Relaxed crystal structures

BiPtS3 (P4/nmm), relaxed in r2SCAN+rVV10:
{"group": "P4/nmm", "origin": 2, "cell": {"a": 3.785, "c": 13.58}, "sites": [["Bi", "2c", 0.25, 0.25, 0.1691], ["Pt", "2c", 0.25, 0.25, 0.5893], ["S", "2a", 0.75, 0.25, 0], ["S", "2c", 0.25, 0.25, 0.4174], ["S", "2c", 0.25, 0.25, 0.758]]}

BiPtS3 (C2/m), relaxed in r2SCAN+rVV10:
{"group": "C2/m", "cell": {"a": 19.403, "b": 3.644, "c": 7.088, "beta": 116.27}, "sites": [["Pt", "2a", 0, 0, 0], ["Pt", "2d", 0, 0.5, 0.5], ["Bi", "4i", 0.1542, 0, 0.8413], ["S", "4i", 0.0436, 0, 0.3714], ["S", "4i", 0.5902, 0, 0.0779], ["S", "4i", 0.2638, 0, 0.244]]}

BiPtS3 (C2/m), relaxed in r2SCAN+rVV10:
{"group": "C2/m", "cell": {"a": 6.705, "b": 11.694, "c": 7.116, "beta": 121.58}, "sites": [["Pt", "2a", 0, 0, 0], ["Pt", "2c", 0, 0, 0.5], ["Bi", "4g", 0, 0.3412, 0], ["S", "4i", 0.4222, 0, 0.2235], ["S", "8j", -0.0082, 0.1331, 0.253]]}

BiPtS3 (P3), relaxed in r2SCAN+rVV10:
{"group": "P3", "cell": {"a": 7.034, "c": 39.658}, "sites": [["Pt", "1a", 0, 0, 0], ["Pt", "3d", 0.4996, 0.0001, 0], ["S", "1b", "1/3", "2/3", 0.0312], ["S", "3d", 0.8339, 0.6667, 0.0312], ["S", "1c", "2/3", "1/3", 0.9681], ["S", "3d", 0.1685, 0.3336, 0.9684], ["Pt", "1a", 0, 0, 0.1321], ["Pt", "3d", 0.5, 0, 0.1321], ["S", "1b", "1/3", "2/3", 0.1635], ["S", "3d", 0.8332, 0.6666, 0.1635], ["S", "1c", "2/3", "1/3", 0.1007], ["S", "3d", 0.1666, 0.3333, 0.1007], ["Pt", "1a", 0, 0, 0.2639], ["Pt", "3d", 0.4992, -0.0001, 0.264], ["S", "1b", "1/3", "2/3", 0.296], ["S", "3d", 0.8346, 0.6665, 0.2956], ["S", "1c", "2/3", "1/3", 0.2328], ["S", "3d", 0.1679, 0.3335, 0.2327], ["S", "3d", 0.3333, -0.0017, 0.3705], ["Pt", "3d", 0.6675, 0.001, 0.392], ["Bi", "1a", 0, 0, 0.4271], ["Bi", "1b", "1/3", "2/3", 0.4268], ["Bi", "1c", "2/3", "1/3", 0.4271], ["S", "3d", 0.3333, 0.0001, 0.4904], ["Bi", "3d", 0.6667, 0, 0.5272], ["S", "1a", 0, 0, 0.572], ["S", "1b", "1/3", "2/3", 0.572], ["S", "1c", "2/3", "1/3", 0.572], ["Bi", "3d", 0.3333, 0, 0.6194], ["S", "3d", 0.6667, 0, 0.6543], ["S", "1a", 0, 0, 0.7233], ["S", "1b", "1/3", "2/3", 0.7233], ["S", "1c", "2/3", "1/3", 0.7232], ["Bi", "3d", 0.3334, 0, 0.7589], ["S", "3d", 0.6668, -0.0026, 0.8051], ["Bi", "1a", 0, 0, 0.852], ["Bi", "1b", "1/3", "2/3", 0.852], ["Bi", "1c", "2/3", "1/3", 0.8515], ["S", "3d", 0.3371, 0.0037, 0.8871]]}

Bi2Pt3S6 (P-3m1), relaxed in r2SCAN+rVV10:
{"group": "P-3m1", "cell": {"a": 7.353, "c": 5.12}, "sites": [["Pt", "3e", 0.5, 0, 0], ["S", "6i", 0.8213, 0.1787, 0.2325], ["Bi", "2d", "2/3", "1/3", 0.5892]]}

BiPtS3 (P-1), relaxed in r2SCAN+rVV10:
{"group": "P-1", "cell": {"a": 7.043, "b": 7.056, "c": 44.353, "alpha": 89.49, "beta": 87.7, "gamma": 120.14}, "sites": [["Pt", "1a", 0, 0, 0], ["Pt", "1d", 0.5, 0, 0], ["S", "2i", 0.1191, 0.2583, 0.0364], ["S", "2i", 0.8687, 0.753, 0.0404], ["S", "2i", 0.6248, 0.2686, 0.0347], ["S", "2i", 0.366, 0.7516, 0.042], ["Pt", "2i", 0.492, 0.5056, 0.0374], ["Pt", "2i", -0.005, 0.5051, 0.0372], ["Pt", "2i", -0.0057, 0.0144, 0.077], ["S", "2i", 0.1511, 0.3248, 0.1076], ["S", "2i", 0.8766, 0.7676, 0.1191], ["S", "2i", 0.5342, 0.0915, 0.1108], ["Bi", "2i", 0.2186, 0.0712, 0.1447], ["Bi", "2i", 0.8557, 0.3836, 0.1373], ["S", "2i", 0.5286, 0.405, 0.1943], ["S", "2i", 0.1921, 0.7365, 0.1946], ["S", "2i", 0.8621, 0.0782, 0.1944], ["Bi", "2i", 0.1813, 0.3959, 0.2275], ["Bi", "2i", 0.8493, 0.7305, 0.2272], ["Bi", "2i", 0.5152, 0.0652, 0.2276], ["S", "2i", 0.1648, 0.0525, 0.2667], ["S", "2i", 0.5023, 0.7266, 0.267], ["S", "2i", 0.8373, 0.3908, 0.2665], ["Bi", "2i", 0.4855, 0.3806, 0.3088], ["Bi", "2i", 0.1524, 0.7133, 0.3096], ["Bi", "2i", 0.818, 0.0463, 0.3096], ["S", "2i", 0.1457, 0.3729, 0.3403], ["S", "2i", 0.8034, 0.7018, 0.3403], ["S", "2i", 0.4747, 0.044, 0.3403], ["S", "2i", 0.4481, 0.3543, 0.4128], ["S", "2i", 0.9463, 0.3544, 0.4131], ["S", "2i", 0.4477, 0.8523, 0.413], ["S", "2i", 0.9499, 0.8559, 0.413], ["Pt", "2i", 0.2717, 0.0142, 0.4413], ["Pt", "2i", 0.771, 0.014, 0.4413], ["Pt", "2i", 0.2706, 0.5135, 0.4413], ["Pt", "2i", 0.771, 0.5146, 0.4413], ["S", "2i", 0.5937, 0.674, 0.4692], ["S", "2i", 0.0943, 0.674, 0.4692], ["S", "2i", 0.595, 0.1746, 0.4692], ["S", "2i", 0.0943, 0.1735, 0.4692]]}

BiPtS3 (P3), relaxed in r2SCAN+rVV10:
{"group": "P3", "cell": {"a": 7.086, "c": 39.023}, "sites": [["Pt", "1a", 0, 0, 0], ["Pt", "3d", 0.4998, -0.0004, 0.0002], ["S", "1b", "1/3", "2/3", 0.0315], ["S", "3d", 0.8331, 0.6662, 0.0314], ["S", "1c", "2/3", "1/3", 0.9687], ["S", "3d", 0.1671, 0.3341, 0.9681], ["Pt", "1a", 0, 0, 0.1266], ["Pt", "3d", 0.5051, 0.0103, 0.1249], ["S", "3d", 0.8292, 0.6583, 0.157], ["S", "1c", "2/3", "1/3", 0.086], ["S", "3d", 0.1673, 0.3346, 0.0957], ["Bi", "1b", "1/3", "2/3", 0.1713], ["Pt", "3d", 0.5018, 0.0035, 0.2517], ["S", "3d", 0.1737, 0.3475, 0.2204], ["S", "3d", 0.8275, 0.6549, 0.284], ["Bi", "1b", "1/3", "2/3", 0.2967], ["Bi", "1c", "2/3", "1/3", 0.3325], ["Pt", "1a", 0, 0, 0.384], ["Pt", "3d", 0.4988, -0.0023, 0.3859], ["S", "3d", 0.1728, 0.3458, 0.3555], ["S", "3d", 0.8324, 0.6648, 0.4156], ["S", "1a", 0, 0, 0.4861], ["S", "1b", "1/3", "2/3", 0.4833], ["S", "1c", "2/3", "1/3", 0.4851], ["Bi", "3d", 0.3334, -0.0022, 0.5203], ["S", "3d", 0.6682, 0.0007, 0.5673], ["Bi", "1a", 0, 0, 0.6142], ["Bi", "1b", "1/3", "2/3", 0.6145], ["Bi", "1c", "2/3", "1/3", 0.6144], ["S", "3d", 0.3337, -0.0002, 0.65], ["S", "3d", 0.6666, 0.0002, 0.7198], ["Bi", "1a", 0, 0, 0.7554], ["Bi", "1b", "1/3", "2/3", 0.7554], ["Bi", "1c", "2/3", "1/3", 0.7554], ["S", "3d", 0.3332, 0, 0.8024], ["Bi", "3d", 0.6665, -0.0017, 0.8494], ["S", "1a", 0, 0, 0.8854], ["S", "1b", "1/3", "2/3", 0.8855], ["S", "1c", "2/3", "1/3", 0.884]]}

BiPtS3 (Pnma), relaxed in r2SCAN+rVV10:
{"group": "Pnma", "cell": {"a": 8.601, "b": 3.734, "c": 12.842}, "sites": [["Pt", "4c", 0.161, 0.25, 0.0492], ["Bi", "4c", 0.5198, 0.75, 0.1659], ["S", "4c", 1.0005, 0.75, 0.1027], ["S", "4c", 0.3295, 0.75, 0.992], ["S", "4c", 0.301, 0.25, 0.2092]]}

BiPtS3 (P-1), relaxed in r2SCAN+rVV10:
{"group": "P-1", "cell": {"a": 5.62, "b": 5.498, "c": 6.96, "alpha": 83.33, "beta": 91.32, "gamma": 93.02}, "sites": [["Pt", "1a", 0, 0, 0], ["Pt", "1e", 0.5, 0.5, 0], ["S", "2i", 0.3746, 0.8944, 0.9224], ["S", "2i", 0.1468, 0.3414, 0.1484], ["Bi", "2i", 0.2538, 0.2449, 0.5274], ["S", "2i", 0.7246, 0.2569, 0.5365]]}

BiPtS3 (P21/m), relaxed in r2SCAN+rVV10:
{"group": "P2_1/m", "cell": {"a": 8.796, "b": 3.627, "c": 13.969, "beta": 94.31}, "sites": [["Bi", "2e", 0.0679, 0.25, 0.1385], ["Bi", "2e", 0.5739, 0.25, 0.1383], ["Pt", "2e", 0.4579, 0.25, 0.6031], ["Pt", "2e", 0.9082, 0.25, 0.3102], ["S", "2e", 0.1281, 0.25, 0.9306], ["S", "2e", 0.2607, 0.25, 0.7063], ["S", "2e", 0.4255, 0.25, 0.3054], ["S", "2e", 0.6255, 0.25, 0.9178], ["S", "2e", 0.6517, 0.25, 0.4914], ["S", "2e", 0.919, 0.25, 0.6821]]}
